Relaxed surfaces of ZnV7O16 (Pm)

Miller indices refer to the conventional cell with roughly a = 12.1 Å, b = 3.8 Å, c = 6.5 Å, beta = 106.5°. A slab's termination, or an adsorbate's site, needn't be the most stable one. Unless it was free, the lattice is the bulk crystal's, which may come from another functional.

A (001) slab (32 O, 14 V and 2 Zn atoms, net moment 10 μB), relaxed in r2SCAN with the first 20 atoms held:
48
Lattice="3.6821 0 0 0 11.9808 0 0 0 25.3443" pbc="T T F"
V 1.841 6.017 11.281
O 1.841 4.109 11.394
V 1.841 9.565 11.377
O 0 10.018 11.402
V 0 3.594 11.467
V 0 11.969 11.46
O 0 5.72 11.7
O 0 1.948 11.882
O 1.841 7.86 11.854
O 1.841 11.588 11.875
O 0 3.949 13.462
O 1.841 9.658 13.514
O 1.841 5.955 13.686
O 0 11.672 13.668
V 1.841 8.015 13.945
O 1.841 1.432 14.026
O 0 7.511 13.952
Zn 0 2.103 14.125
V 0 5.574 14.076
V 1.841 11.652 14.056
O 1.841 7.68 7.224
O 0 2.083 7.313
O 0 5.603 7.532
O 1.841 4.098 7.586
O 0 9.561 7.572
O 1.841 11.369 7.551
V 1.841 6.109 7.819
Zn 0 0.158 7.861
V 0 3.624 7.925
V 1.841 9.577 7.867
O 1.841 9.415 9.545
O 0 3.476 9.589
O 1.841 6.278 9.569
O 0 0.265 9.848
O 0 5.329 15.823
O 1.841 8.11 15.848
O 1.841 11.32 15.789
O 0 2.221 16.096
V 1.841 7.949 17.504
V 1.841 11.46 17.527
V 0 5.493 17.556
V 0 1.933 17.679
O 1.841 6.001 17.77
O 0 11.943 17.768
O 0 7.524 17.972
O 1.841 9.824 18.039
O 1.841 1.471 18.138
O 0 3.918 18.169

A (110) slab (48 O, 21 V and 3 Zn atoms, net moment 15 μB), relaxed in r2SCAN with the first 24 atoms held:
72
Lattice="6.4608 0 0 2.9815 12.0412 0 0 0 24.1172" pbc="T T F"
O 2.313 5.856 10.786
O 7.079 11.978 10.818
O 6.099 6.866 11.11
O 1.509 1.005 11.161
V 3.614 1.549 11.336
V 8.33 7.656 11.364
O 5.128 2.333 11.588
O 3.395 8.312 11.574
V 6.906 2.71 11.709
V 5.258 8.738 11.711
O 7.271 8.966 11.785
O 2.517 3.217 11.872
O 5.177 10.352 12.23
O 6.867 4.396 12.25
V 2.452 4.832 12.39
Zn 7.369 10.831 12.384
O 4.263 5.235 12.52
O 2.793 11.264 12.523
V 5.784 5.916 12.739
V 4.204 12.021 12.766
O 3.249 0.861 13.049
O 8.067 6.638 12.97
O 0.6 1.742 13.332
O 5.338 7.686 13.307
O 3.901 1.306 7.17
O 2.186 7.096 7.263
O 1.455 2.037 7.79
O 6.079 7.956 7.754
O 3.555 9.448 7.782
O 7.11 10.153 7.81
O 5.274 3.47 7.864
O 2.388 4.309 7.947
V 8.227 8.666 7.879
V 3.512 2.688 7.951
V 5.204 9.635 8.239
V 6.93 3.667 8.278
Zn 7.232 11.885 8.711
O 6.859 5.532 8.805
V 2.359 5.998 8.792
O 5.151 11.578 8.818
O 6.131 0.354 9.003
O 4.265 6.317 8.977
V 1.17 0.928 9.202
V 5.784 6.923 9.204
O 8.093 7.853 9.52
O 3.407 2.168 9.611
O 5.291 8.82 9.837
O 7.03 2.851 9.864
O 2.411 4.723 14.255
O 7.237 11.028 14.285
O 6.09 5.676 14.579
O 4.363 11.58 14.569
V 1.933 6.597 14.931
V 3.721 0.574 14.97
O 5.148 1.382 15.244
O 3.441 7.227 15.152
O 2.495 2.082 15.29
V 5.376 7.607 15.306
O 7.344 7.948 15.284
V 0.615 1.643 15.419
V 2.542 3.895 15.828
Zn 7.427 9.868 15.794
O 5.373 9.373 16
V 4.324 10.898 16.122
O 7.021 3.339 16.181
V 5.935 4.937 16.211
O 4.165 4.154 16.311
O 1.598 5.554 16.362
O 2.839 10.191 16.362
O 6.194 11.796 16.427
O 0.788 0.597 16.751
O 5.519 6.528 16.811

A (30-1) slab (48 O, 21 V and 3 Zn atoms, net moment 15 μB), relaxed in r2SCAN with the first 26 atoms held:
72
Lattice="3.6821 0 0 0 19.6046 0 0 0 25.3459" pbc="T T F"
Zn 0 6.283 10.51
V 0 9.281 11.058
O 1.841 2.362 11.197
O 0 4.488 11.243
V 0 2.878 11.423
O 1.841 15.538 11.441
O 1.841 9.516 11.523
O 0 13.44 11.792
O 0 0.693 11.857
V 1.841 0.32 11.965
O 0 7.508 12.041
O 1.841 18.216 12.181
V 1.841 13.61 12.266
V 1.841 16.541 12.901
O 1.841 11.894 12.982
O 0 9.749 13.145
V 1.841 10.242 13.291
O 0 16.665 13.337
O 0 3.114 13.414
O 1.841 0.919 13.621
O 1.841 14.55 13.68
V 0 7.454 13.777
O 1.841 7.946 14.011
O 0 5.813 14.111
Zn 0 1.042 14.288
V 0 4.04 14.836
O 0 9.202 6.871
O 1.841 7.337 7.444
O 1.841 14.86 7.491
V 0 14.267 7.581
O 1.841 1.127 7.733
O 0 5.782 7.711
V 0 7.883 7.727
O 0 12.692 8.005
O 0 18.713 8.084
O 1.841 3.728 8.242
V 1.841 5.516 8.18
V 1.841 18.892 8.5
V 1.841 2.151 9.038
O 1.841 17.111 9.205
O 0 14.948 9.305
O 0 8.228 9.462
V 1.841 15.487 9.522
O 0 2.279 9.557
O 1.841 5.981 9.801
O 1.841 0.158 9.985
V 0 12.672 10.042
O 1.841 13.262 10.141
O 0 11.039 10.282
O 1.841 16.786 14.995
O 0 18.88 15.038
O 1.841 10.221 15.172
O 1.841 4.33 15.276
V 0 17.294 15.372
O 0 8.153 15.617
O 0 14.97 15.637
V 1.841 14.551 15.691
O 1.841 12.914 15.825
O 0 2.272 15.915
V 1.841 8.393 16.12
V 1.841 11.209 16.676
O 0 4.663 16.955
V 1.841 5.026 16.951
O 1.841 6.715 16.978
O 0 11.371 17.033
O 0 17.277 17.03
O 1.841 9.369 17.453
V 0 2.64 17.601
O 1.841 14.983 17.568
Zn 0 15.467 17.753
O 1.841 3.286 17.941
O 0 1.302 18.422

A (111) slab (64 O, 28 V and 4 Zn atoms, net moment 20 μB), relaxed in r2SCAN with the first 36 atoms held:
96
Lattice="7.4364 0 0 -1.1997 12.4763 0 0 0 27.2403" pbc="T T F"
V 6.832 3.922 11.562
Zn 6.402 10.101 11.642
O 1.72 0.987 11.744
O 1.126 7.183 11.729
O 6.097 5.83 11.925
O 5.414 12.322 11.982
O 3.476 5.26 12.36
O 2.99 11.626 12.486
O 0.969 3.957 12.552
V 3.266 1.004 12.709
O 0.604 10.15 12.679
V 2.745 7.231 12.754
O 5.8 3.763 13.159
O 5.238 10.09 13.221
O 3.232 2.638 13.39
O 2.675 8.805 13.386
V 2.291 4.317 13.527
V 1.829 10.605 13.634
V 5.414 5.586 13.703
V 4.819 11.741 13.67
O 4.494 7.058 13.764
O 5.065 1.088 13.862
O 1.903 6.112 14.057
O 1.289 12.427 14.081
V 5.009 2.66 14.501
Zn 4.579 8.839 14.581
O 6.74 5.921 14.669
O 6.134 12.202 14.683
O 4.274 4.568 14.865
O 3.59 11.06 14.922
O 1.652 3.998 15.3
O 1.167 10.364 15.426
O 6.582 2.695 15.492
O 6.217 8.888 15.618
V 0.243 12.218 15.649
V 0.922 5.969 15.693
O 2.164 0.539 7.241
O 1.598 6.494 7.441
O 1.171 9.661 7.392
O 1.63 3.604 7.618
V 2.349 1.969 8.089
V 1.781 8.239 8.067
Zn 0.878 11.347 8.359
O 4.076 2.21 8.489
V 1.56 5.113 8.541
O 3.455 8.479 8.504
O 1.522 1.647 9.44
O 0.866 7.975 9.399
O 2.963 5.179 9.452
O 5.94 0.323 9.56
O 5.347 6.581 9.556
O 2.377 11.487 9.644
O 0.307 5.183 9.779
V 5.176 2.069 9.885
V 4.583 8.318 9.938
O -0.357 11.574 9.944
O 5.119 3.869 10.482
O 4.454 10.175 10.509
V 4.37 5.526 10.645
V 3.687 11.734 10.589
V 0.373 0.551 10.743
O 6.91 2.275 10.679
V -0.149 6.934 10.686
O 6.242 8.464 10.743
O 4.272 1.223 11.133
O 3.625 7.423 11.099
O 1.49 1.401 16.142
O 4.085 2.422 16.103
O 3.546 8.941 16.178
O 0.987 7.635 16.267
V 0.499 2.982 16.476
V 3.371 4.285 16.602
V 0.042 9.228 16.557
V 2.857 10.492 16.749
O 2.552 5.826 16.84
O 1.93 12.289 16.905
V 3.202 1.532 17.322
O -0.01 4.749 17.326
Zn 2.796 7.655 17.361
O -0.607 11.067 17.357
O 2.297 3.068 17.716
O 7.033 1.882 17.784
O 4.77 4.64 17.815
O 1.762 9.705 17.778
O 4.166 10.976 17.859
O 6.637 8.251 17.976
O 4.458 1.479 18.664
V 6.226 4.791 18.651
V 5.69 11.049 18.706
O 4.084 7.744 18.788
V 6.114 1.667 19.115
V 5.647 7.955 19.252
O 6.759 0.104 19.69
O 6.292 3.35 19.741
O 6.225 6.26 19.666
O 5.737 9.681 19.869

A (10-2) slab (64 O, 28 V and 4 Zn atoms, net moment 20 μB), relaxed in r2SCAN with the first 55 atoms held:
96
Lattice="3.6821 0 0 0 22.9343 0 0 0 30.4385" pbc="T T F"
O 0 12.495 11.459
O 1.841 4.36 11.61
Zn 0 10.538 11.6
V 0 20.758 11.693
O 1.841 20.279 11.99
O 1.841 14.366 12.215
O 1.841 7.425 12.408
V 0 13.894 12.488
O 0 22.531 12.628
V 0 1.293 12.671
O 1.841 1.809 12.741
O 0 15.793 12.891
V 1.841 16.28 13.02
O 1.841 17.978 13.048
V 1.841 3.677 13.146
O 0 3.278 13.47
O 0 10.125 13.495
O 0 19.876 13.739
O 0 13.238 14.029
V 1.841 19.753 14.107
O 1.841 5.297 14.194
V 1.841 7.068 14.195
O 0 7.497 14.34
O 1.841 21.456 14.553
O 0 1.098 14.689
O 1.841 15.897 14.839
Zn 0 22.076 14.83
V 0 9.361 14.922
O 1.841 8.882 15.219
O 1.841 2.969 15.445
O 1.841 18.962 15.638
V 0 2.497 15.718
O 0 11.134 15.857
V 0 12.831 15.901
O 1.841 13.346 15.97
O 0 4.396 16.121
V 1.841 4.883 16.25
O 1.841 6.581 16.278
V 1.841 15.215 16.376
O 0 14.815 16.699
O 0 21.662 16.724
O 0 8.479 16.969
O 0 1.841 17.259
V 1.841 8.356 17.337
O 1.841 16.834 17.424
V 1.841 18.605 17.425
O 0 19.035 17.57
O 1.841 10.059 17.783
O 0 12.635 17.919
O 1.841 4.5 18.069
Zn 0 10.679 18.059
V 0 20.898 18.152
O 1.841 20.419 18.449
O 1.841 14.506 18.675
O 1.841 7.565 18.867
O 0 19.603 7.255
V 1.841 19.793 7.73
O 1.841 21.534 7.895
O 0 1.174 8.181
Zn 0 22.208 8.432
O 1.841 2.925 9.107
O 1.841 18.975 9.212
V 0 2.409 9.302
O 0 4.365 9.47
O 1.841 6.442 9.694
V 1.841 4.775 9.864
O 0 21.491 10.223
O 0 8.111 10.556
O 0 1.707 10.821
V 1.841 8.074 10.847
O 1.841 16.784 10.952
V 1.841 18.419 10.99
O 1.841 9.841 11.064
O 0 18.875 11.126
V 0 14.082 18.853
V 0 1.446 19.015
O 0 22.715 19.185
O 1.841 1.89 19.285
O 0 15.943 19.435
O 1.841 18.061 19.532
V 1.841 3.808 19.598
V 1.841 16.436 19.557
O 0 3.273 19.946
O 0 10.01 19.895
O 0 13.175 20.471
V 1.841 7.104 20.576
O 1.841 5.392 20.652
O 0 7.439 20.975
V 0 9.365 21.363
O 1.841 15.958 21.371
O 1.841 8.806 21.661
V 0 12.665 22.092
O 0 10.92 22.328
O 1.841 12.941 22.524
V 1.841 14.831 22.653
O 0 14.525 23.047

A (10-1) slab (32 O, 14 V and 2 Zn atoms, net moment 10 μB), relaxed in r2SCAN with the first 24 atoms held:
48
Lattice="3.6821 0 0 0 11.8458 0 0 0 28.5336" pbc="T T F"
O 0 2.54 11.604
V 0 7.643 11.804
V 1.841 2.974 11.861
O 1.841 7.102 11.959
O 0 11.618 12.002
O 1.841 4.599 12.35
O 0 9.095 13.187
O 1.841 2.109 13.506
O 0 6.237 13.533
V 0 10.715 13.692
V 1.841 6.018 13.853
O 1.841 11.193 13.899
O 1.841 7.536 14.747
V 1.841 1.034 14.798
O 0 0.561 15.001
O 1.841 4.841 15.11
Zn 0 8.056 15.182
O 0 9.977 15.58
O 1.841 2.306 16.249
V 1.841 4.01 16.732
O 1.841 11.571 16.817
O 0 7.142 16.892
O 0 4.383 16.989
V 0 11.043 16.951
O 0 7.665 7.177
V 1.841 7.732 7.694
O 1.841 9.352 8.32
O 1.841 6.573 8.92
Zn 0 9.883 9.033
O 0 11.758 9.298
O 1.841 4.004 10.016
V 1.841 5.57 10.498
O 0 8.732 10.576
V 0 0.812 10.714
O 1.841 1.323 10.69
O 0 5.977 10.747
O 0 0.87 17.946
V 0 6.032 18.042
O 1.841 5.493 18.122
V 1.841 1.335 18.188
O 0 9.808 18.26
O 1.841 2.913 18.594
O 0 7.176 19.485
V 0 8.902 19.727
O 1.841 0.418 19.82
O 1.841 9.074 20.213
V 1.841 10.867 20.804
O 0 10.485 21.117

A (210) slab (64 O, 28 V and 4 Zn atoms, net moment 20 μB), relaxed in r2SCAN with the first 42 atoms held:
96
Lattice="6.4608 0 0 2.9815 13.6259 0 0 0 28.2526" pbc="T T F"
Zn 7.369 10.567 11.596
O 5.128 0.569 11.738
O 5.338 7.289 11.679
O 2.793 10.949 11.841
O 2.313 4.18 11.87
V 0.446 0.902 11.952
O 2.517 1.35 12.24
V 4.204 11.618 12.271
O 6.099 5.072 12.443
O 6.231 12.397 12.771
O 6.867 2.392 12.909
V 1.869 5.77 12.891
V 2.452 2.778 13.157
O 3.395 6.35 13.263
O 3.582 13.175 13.271
O 4.263 3.133 13.385
V 5.258 6.727 13.506
O 7.079 10.088 13.476
O 7.271 6.928 13.635
V 5.784 3.735 13.772
O 4.49 11.031 14.082
O 1.606 4.373 14.182
O 5.177 8.153 14.422
V 6.596 11.513 14.391
Zn 7.369 8.577 14.694
O 5.338 5.299 14.777
O 8.109 12.205 14.836
O 2.793 8.959 14.939
O 2.313 2.19 14.968
V 3.427 12.538 15.05
O 5.499 12.986 15.338
V 4.204 9.628 15.369
O 6.099 3.082 15.541
O 6.231 10.407 15.869
O 0.406 0.402 16.007
V 1.869 3.78 15.989
V 2.452 0.788 16.255
O 3.395 4.36 16.361
O 3.582 11.185 16.369
O 4.263 1.143 16.483
V 5.258 4.737 16.604
O 7.079 8.098 16.574
O 4.195 0.537 7.363
O 1.587 1.516 7.857
V 3.536 1.845 8.199
O 5.345 2.792 8.276
O 3.284 12.695 8.474
Zn 7.866 12.878 8.681
V 6.96 2.849 8.769
O 2.531 3.52 8.777
O 2.255 6.334 8.794
V 1.32 0.189 9.203
O 6.178 7.072 9.472
O 3.154 0.819 9.672
O 6.928 4.436 9.831
V 1.814 7.678 9.811
O 3.658 8.437 9.913
V 2.458 4.873 9.98
O 0.434 1.554 10.08
O 4.315 5.159 10.226
O 7.221 9.126 10.15
O 7.099 12.148 10.25
V 5.259 8.584 10.495
V 5.861 5.68 10.575
O 4.474 13.069 10.991
O 1.652 6.451 11.174
V 6.59 13.517 11.348
O 5.229 10.091 11.393
V 5.781 1.763 16.835
O 7.295 4.967 16.783
O 4.319 8.916 17.121
O 1.585 2.343 17.283
O 5.146 6.146 17.496
Zn 7.692 6.68 17.646
V 6.609 9.525 17.621
O 5.363 3.276 17.923
O 2.407 0.143 18.017
O 8.07 10.183 18.043
V 3.564 10.471 18.345
O 5.932 0.687 18.428
V 4.338 7.683 18.444
O 5.458 10.938 18.412
O 2.877 6.838 18.558
O 6.127 8.306 18.859
V 1.937 1.795 19.152
V 5.453 12.569 19.324
O 3.664 9.218 19.449
O 3.458 2.322 19.521
O 3.51 11.981 19.497
O 0.79 2.872 19.758
V 5.338 2.852 19.806
O 7.168 12.721 19.845
V 8.81 13.498 19.864
O 1.542 0.394 20.239
O 5.092 4.146 20.646
O 5.524 1.212 20.872

A (20-1) slab (48 O, 21 V and 3 Zn atoms, net moment 15 μB), relaxed in r2SCAN with the first 32 atoms held:
72
Lattice="3.6821 0 0 0 14.8523 0 0 0 30.1013" pbc="T T F"
O 1.841 6.529 12.061
O 1.841 9.275 12.061
O 0 2.048 12.267
O 0 13.776 12.264
O 0 4.496 12.765
V 1.841 5.01 12.78
O 1.841 11.709 12.76
V 0 12.266 12.847
O 0 10.262 13.823
V 0 2.437 13.96
V 1.841 9.929 14.021
O 1.841 2.973 14.061
O 1.841 5.553 14.631
O 0 0.935 14.7
O 1.841 8.332 14.666
O 0 13 14.712
O 0 3.614 15.504
O 1.841 10.929 15.471
V 1.841 6.895 15.787
V 1.841 3.899 15.919
V 0 14.257 15.852
Zn 0 11.218 16.084
O 0 7.126 16.178
O 1.841 14.603 16.241
O 1.841 2.422 17.048
O 1.841 5.167 17.048
O 0 9.669 17.251
O 0 12.793 17.254
O 1.841 7.602 17.747
O 0 0.388 17.752
V 1.841 0.902 17.767
V 0 8.158 17.834
O 0 6.488 7.398
O 0 14.01 8.459
V 0 6.441 8.965
V 1.841 13.853 8.965
O 1.841 6.81 9.302
O 0 4.799 9.538
O 1.841 12.347 9.622
O 1.841 9.641 9.683
O 0 2.176 9.828
O 1.841 0.046 10.287
O 0 7.801 10.517
V 0 3.503 10.77
V 1.841 10.818 10.826
V 1.841 7.952 10.851
Zn 0 0.498 11.068
O 1.841 3.853 11.226
O 0 11.191 11.18
O 0 6.174 18.82
V 0 13.405 18.877
V 1.841 5.78 18.987
O 1.841 13.888 19.066
O 1.841 1.547 19.609
O 1.841 4.237 19.646
O 0 11.7 19.63
O 0 8.818 19.743
O 1.841 6.798 20.509
V 0 10.324 20.599
O 0 14.422 20.58
V 1.841 2.767 20.836
Zn 0 7.031 20.918
V 1.841 14.7 20.997
O 1.841 10.233 21.1
O 0 3.187 21.25
O 1.841 1.154 22.022
O 1.841 13.241 22.132
O 0 5.82 22.515
O 0 11.04 22.526
V 1.841 11.558 22.453
V 0 4.205 22.765
O 1.841 3.752 22.972

A (010) slab (48 O, 21 V and 3 Zn atoms, net moment 15 μB), relaxed in r2SCAN with the first 24 atoms held:
72
Lattice="6.4608 0 0 2.9815 11.4645 0 0 0 23.7652" pbc="T T F"
O 4.097 1.708 10.962
O 1.509 2.829 10.962
V 3.614 3.401 10.962
O 5.128 4.225 10.962
V 6.906 4.62 10.962
O 2.517 5.153 10.962
O 6.867 6.391 10.962
V 2.452 6.849 10.962
O 4.263 7.272 10.962
V 5.784 7.987 10.962
O 8.067 8.746 10.962
O 5.338 9.846 10.962
O 2.196 0.591 12.803
Zn 4.387 1.094 12.803
O 6.273 1.549 12.803
V 1.223 2.344 12.803
O 3.249 3.27 12.803
O 7.061 4.194 12.803
O 2.313 7.333 12.803
O 6.099 8.394 12.803
V 8.33 9.223 12.803
O 3.395 9.912 12.803
V 5.258 10.361 12.803
O 7.271 10.6 12.803
O 3.714 2.581 6.303
O 7.038 6.574 6.895
O 2.503 5.117 7.004
O 4.146 7.41 6.971
O 5.316 4.506 7.171
O 1.223 2.859 7.322
V 3.723 3.797 7.317
V 2.493 7.094 7.332
V 5.921 8.073 7.336
O 5.425 9.796 7.304
V 7.08 4.684 7.396
O 8.028 8.786 7.375
O 2.169 0.777 8.973
O 6.109 1.644 9.028
V 1.149 2.259 8.954
O 3.454 3.189 8.962
V 5.283 10.322 9.019
Zn 4.221 1.157 9.124
O 7.14 4.28 9.127
O 2.374 7.292 9.115
O 6.092 8.3 9.128
V 8.316 9.292 9.093
O 3.364 9.956 9.094
O 7.241 10.675 9.118
O 4.199 1.68 14.625
O 1.395 2.644 14.645
O 8.111 8.848 14.609
O 5.3 9.97 14.646
O 2.514 5.064 14.672
O 6.905 6.451 14.66
V 2.482 6.862 14.695
O 4.306 7.275 14.681
V 5.87 7.894 14.66
V 3.679 3.395 14.781
O 5.123 4.203 14.768
V 7.059 4.557 14.823
V 5.28 10.236 16.349
Zn 4.541 0.932 16.371
V 1.355 2.239 16.415
O 3.178 3.088 16.44
O 7.163 4.119 16.437
O 6.184 8.495 16.357
V 8.31 9.095 16.421
O 2.352 0.53 16.497
O 2.275 7.411 16.506
O 6.339 1.583 16.842
O 3.675 9.81 16.752
O 7.306 10.537 16.946
